Relaxed crystal structures

Nb3C3Sb (P4/mmm), relaxed in r2SCAN:
{"group": "P4/mmm", "cell": {"a": 3.147, "c": 9.894}, "sites": [["Nb", "1a", 0, 0, 0], ["Nb", "2h", 0.5, 0.5, 0.2132], ["C", "1c", 0.5, 0.5, 0], ["C", "2g", 0, 0, 0.2362], ["Sb", "1b", 0, 0, 0.5]]}

Nb3C3Sb (P4/mmm), relaxed in r2SCAN:
{"group": "P4/mmm", "cell": {"a": 3.12, "c": 10.505}, "sites": [["Nb", "1a", 0, 0, 0], ["Nb", "2h", 0.5, 0.5, 0.2079], ["C", "1c", 0.5, 0.5, 0], ["C", "2g", 0, 0, 0.2162], ["Sb", "1d", 0.5, 0.5, 0.5]]}

Nb3C3Sb (R3m), relaxed in r2SCAN:
{"group": "R3m", "cell": {"a": 3.17, "c": 31.094}, "sites": [["Nb", "3a", 0, 0, 0], ["C", "3a", 0, 0, 0.7052], ["Nb", "3a", 0, 0, 0.4142], ["C", "3a", 0, 0, 0.1225], ["Nb", "3a", 0, 0, 0.8293], ["C", "3a", 0, 0, 0.5421], ["Sb", "3a", 0, 0, 0.2572]]}

Nb3C3Sb (Cm), relaxed in r2SCAN:
{"group": "Cm", "cell": {"a": 5.606, "b": 3.269, "c": 11.114, "beta": 108.01}, "sites": [["Nb", "2a", 0, 0, 0], ["C", "2a", 0.3985, 0, 0.1103], ["Nb", "2a", 0.806, 0, 0.2251], ["C", "2a", 0.2045, 0, 0.35], ["C", "2a", 0.3396, 0, 0.4744], ["Nb", "2a", 0.7226, 0, 0.585], ["Sb", "2a", 0.1988, 0, 0.7883]]}

Nb3C2Sb (P63/mmc), relaxed in r2SCAN:
{"group": "P6_3/mmc", "cell": {"a": 3.282, "c": 18.426}, "sites": [["Nb", "2a", 0, 0, 0], ["Nb", "4f", "1/3", "2/3", 0.1291], ["Sb", "2b", 0, 0, 0.25], ["C", "4f", "1/3", "2/3", 0.5712]]}

Nb3C3Sb (P4mm), relaxed in r2SCAN:
{"group": "P4mm", "cell": {"a": 4.637, "c": 4.365}, "sites": [["Sb", "1a", 0, 0, 0.045], ["Nb", "1b", 0.5, 0.5, -0.0253], ["Nb", "2c", 0.5, 0, 0.4784], ["C", "2c", 0.5, 0, -0.0227], ["C", "1b", 0.5, 0.5, 0.4777]]}

Nb3C3Sb (P4/mmm), relaxed in r2SCAN:
{"group": "P4/mmm", "cell": {"a": 3.158, "c": 108.529}, "sites": [["Nb", "1a", 0, 0, 0], ["C", "1c", 0.5, 0.5, 0], ["Nb", "2h", 0.5, 0.5, 0.0206], ["C", "2g", 0, 0, 0.0207], ["Nb", "2g", 0, 0, 0.0415], ["C", "2h", 0.5, 0.5, 0.0413], ["Nb", "2h", 0.5, 0.5, 0.0621], ["C", "2g", 0, 0, 0.0621], ["Nb", "2g", 0, 0, 0.0827], ["C", "2h", 0.5, 0.5, 0.0828], ["Nb", "2h", 0.5, 0.5, 0.1035], ["C", "2g", 0, 0, 0.1034], ["Nb", "2g", 0, 0, 0.1242], ["C", "2h", 0.5, 0.5, 0.1242], ["Nb", "2h", 0.5, 0.5, 0.1448], ["C", "2g", 0, 0, 0.1449], ["Nb", "2g", 0, 0, 0.1656], ["C", "2h", 0.5, 0.5, 0.1655], ["Nb", "2h", 0.5, 0.5, 0.1862], ["C", "2g", 0, 0, 0.1862], ["Nb", "2g", 0, 0, 0.2068], ["C", "2h", 0.5, 0.5, 0.207], ["Nb", "2h", 0.5, 0.5, 0.2278], ["C", "2g", 0, 0, 0.2276], ["Nb", "2g", 0, 0, 0.2483], ["C", "2h", 0.5, 0.5, 0.2483], ["Nb", "2h", 0.5, 0.5, 0.2689], ["C", "2g", 0, 0, 0.2691], ["Nb", "2g", 0, 0, 0.2899], ["C", "2h", 0.5, 0.5, 0.2895], ["Nb", "2h", 0.5, 0.5, 0.3102], ["C", "2g", 0, 0, 0.3106], ["Nb", "2g", 0, 0, 0.3303], ["C", "2h", 0.5, 0.5, 0.3312], ["Sb", "2g", 0, 0, 0.359], ["Sb", "2g", 0, 0, 0.3868], ["Sb", "2g", 0, 0, 0.4152], ["Sb", "2g", 0, 0, 0.4435], ["Sb", "2g", 0, 0, 0.4717], ["Sb", "1b", 0, 0, 0.5]]}

Nb3C3Sb (P21/m), relaxed in r2SCAN:
{"group": "P2_1/m", "cell": {"a": 4.474, "b": 4.463, "c": 49.78, "beta": 89.35}, "sites": [["Nb", "2e", 0.75, 0.25, 0], ["C", "2e", 0.25, 0.25, 0], ["Nb", "2e", 0.2444, 0.25, 0.0446], ["C", "2e", 0.7443, 0.25, 0.0453], ["Nb", "2e", 0.7386, 0.25, 0.0906], ["C", "2e", 0.2387, 0.25, 0.09], ["Nb", "2e", 0.233, 0.25, 0.1352], ["C", "2e", 0.733, 0.25, 0.1352], ["Nb", "2e", 0.7274, 0.25, 0.1798], ["C", "2e", 0.2273, 0.25, 0.1806], ["Nb", "2e", 0.2216, 0.25, 0.2259], ["C", "2e", 0.7217, 0.25, 0.225], ["Nb", "2e", 0.7163, 0.25, 0.2701], ["C", "2e", 0.2158, 0.25, 0.271], ["Nb", "2e", 0.2104, 0.25, 0.3137], ["C", "2e", 0.7103, 0.25, 0.3159], ["Nb", "2e", 0.2556, 0.25, 0.9553], ["C", "2e", 0.7557, 0.25, 0.9547], ["Nb", "2e", 0.7614, 0.25, 0.9094], ["C", "2e", 0.2613, 0.25, 0.91], ["Nb", "2e", 0.267, 0.25, 0.8648], ["C", "2e", 0.767, 0.25, 0.8648], ["Nb", "2e", 0.7727, 0.25, 0.8202], ["C", "2e", 0.2728, 0.25, 0.8194], ["Nb", "2e", 0.2787, 0.25, 0.7742], ["C", "2e", 0.7785, 0.25, 0.775], ["Nb", "2e", 0.7844, 0.25, 0.7299], ["C", "2e", 0.2841, 0.25, 0.7291], ["Nb", "2e", 0.2895, 0.25, 0.6862], ["C", "2e", 0.7899, 0.25, 0.6841], ["Sb", "2e", 0.2682, 0.25, 0.3775], ["Sb", "2e", 0.1908, 0.25, 0.4366], ["Sb", "2e", 0.2894, 0.25, 0.5011], ["Sb", "2e", 0.2371, 0.25, 0.5625], ["Sb", "2e", 0.3185, 0.25, 0.6243]]}

Nb3C3Sb (Pmmm), relaxed in r2SCAN:
{"group": "Pmmm", "cell": {"a": 3.244, "b": 4.323, "c": 7.826}, "sites": [["Nb", "1a", 0, 0, 0], ["C", "1e", 0, 0.5, 0], ["Nb", "2t", 0.5, 0.5, 0.188], ["C", "2s", 0.5, 0, 0.1991], ["Sb", "1g", 0, 0.5, 0.5]]}
